Relaxed structures: Zn0.5Cd0.5Se/Cd0.9375Mg0.0625S0.3125Se0.6875 on InP(001)

Each layer is strained to the substrate's lattice, and an alloy is one quasirandom cell.

Bulk Cd0.9375Mg0.0625S0.3125Se0.6875, strained in its (001) plane (15 Cd, 1 Mg, 5 S and 11 Se atoms), relaxed in r2SCAN+rVV10:
32
Lattice="8.3226 0 0 0 8.3226 0 0 0 12.4465" pbc="T T T"
Cd 0.003 0.014 0.788
Cd 4.159 0.02 0.776
Cd 0.067 4.144 0.841
Cd 4.097 4.137 0.829
Se 2.088 0.014 2.386
Se 6.235 0.021 2.38
S 2.089 4.139 2.385
Se 6.236 4.14 2.376
Cd 2.082 2.133 3.947
Cd 2.137 6.181 3.883
Cd 6.241 2.077 4.024
Cd 6.181 6.246 3.96
S 0.026 2.072 5.445
S 4.136 2.074 5.45
Se 0.026 6.254 5.455
S 4.13 6.253 5.46
Cd 4.088 0.007 6.945
Cd 4.143 4.16 6.899
Cd 0.075 0.063 7.006
Cd 0.018 4.102 6.959
Se 6.227 0.007 8.499
S 2.099 0.068 8.549
Se 6.225 4.15 8.502
Se 2.099 4.111 8.558
Mg 2.083 2.02 10.027
Cd 2.082 6.309 10.016
Cd 6.235 2.083 10.126
Cd 6.244 6.236 10.097
Se 0.077 2.09 11.62
Se 4.079 2.09 11.617
Se 0.026 6.229 11.669
Se 4.138 6.229 11.669

A superlattice of the two layers (35 Cd, 1 Mg, 9 S, 39 Se and 12 Zn atoms), relaxed in r2SCAN:
96
Lattice="8.3226 0 0 0 8.3226 0 0 0 36.2494" pbc="T T T"
Cd 4.118 0.016 0.751
Zn 0.031 0.091 0.767
Cd 0.026 4.095 0.811
Cd 4.13 4.149 0.77
Se 6.347 0.122 2.183
Se 1.964 0.012 2.296
Se 6.227 4.067 2.349
Se 2.09 4.167 2.441
Zn 2.051 2.047 3.709
Zn 6.272 2.044 3.706
Zn 2.045 6.29 3.708
Cd 6.295 6.31 3.731
Se 4.16 1.961 4.998
Se 0.003 2.082 5.104
Se 4.044 6.361 5.116
Se 0.133 6.245 5.241
Zn 0.037 0.044 6.511
Zn 4.122 0.04 6.514
Zn 0.035 4.121 6.523
Cd 4.11 4.122 6.519
Se 6.244 0.007 7.778
Se 2.076 0.127 7.908
Se 6.355 4.166 7.912
Se 1.951 4.048 8.048
Cd 2.031 6.298 9.439
Zn 2.044 2.038 9.453
Cd 6.301 2.037 9.458
Cd 6.299 6.299 9.452
Se 4.052 2.067 10.839
Se 0.129 1.935 10.992
Se 4.162 6.247 10.974
Se 0.006 6.372 11.13
Cd 4.115 0.042 12.527
Cd 0.049 4.111 12.484
Cd 4.1 4.11 12.494
Zn 0.038 0.036 12.565
Se 6.34 0.119 13.957
Se 6.239 4.029 14.014
Se 1.978 0.002 14.086
Se 2.072 4.16 14.165
Cd 6.256 6.245 15.429
Zn 2.052 2.061 15.462
Zn 6.27 2.063 15.451
Zn 2.052 6.262 15.464
Se 4.162 2.069 16.76
Se 8.32 2.094 16.835
Se 0.1 6.22 16.929
Se 4.05 6.238 16.877
Cd 4.148 0.036 18.424
Cd 4.097 4.111 18.448
Cd 0.011 0.024 18.463
Cd 0.061 4.128 18.533
Se 6.226 0.016 20.034
S 2.107 4.121 20.042
Se 6.214 4.144 20.037
Se 2.095 0.031 20.057
Cd 2.142 6.177 21.528
Cd 2.087 2.137 21.632
Cd 6.176 6.248 21.628
Cd 6.238 2.073 21.68
S 0.019 2.075 23.114
S 4.144 2.073 23.126
Se 0.032 6.256 23.112
S 4.124 6.253 23.126
Cd 4.092 0.004 24.619
Cd 0.019 4.11 24.627
Cd 4.142 4.163 24.572
Cd 0.075 0.063 24.676
Se 6.229 0.006 26.178
S 2.101 0.062 26.224
Se 2.098 4.098 26.232
Se 6.226 4.151 26.172
Mg 2.092 2.009 27.704
Cd 2.089 6.298 27.69
Cd 6.232 2.086 27.803
Cd 6.237 6.231 27.774
Se 0.083 2.09 29.286
Se 4.078 2.101 29.306
Se 0.027 6.224 29.335
Se 4.138 6.215 29.357
Cd 0 0.01 30.897
Cd 4.163 0.018 30.897
Cd 0.075 4.143 30.956
Cd 4.094 4.137 30.994
Se 2.083 0 32.499
Se 6.242 0.021 32.5
S 2.069 4.148 32.541
Se 6.261 4.136 32.516
Cd 2.105 6.198 34.046
Cd 2.059 2.109 34.065
Cd 6.213 6.25 34.09
Cd 6.273 2.067 34.16
S 4.134 2.095 35.53
S 0.04 1.983 35.628
S 4.145 6.232 35.563
Se 0.013 6.345 35.661
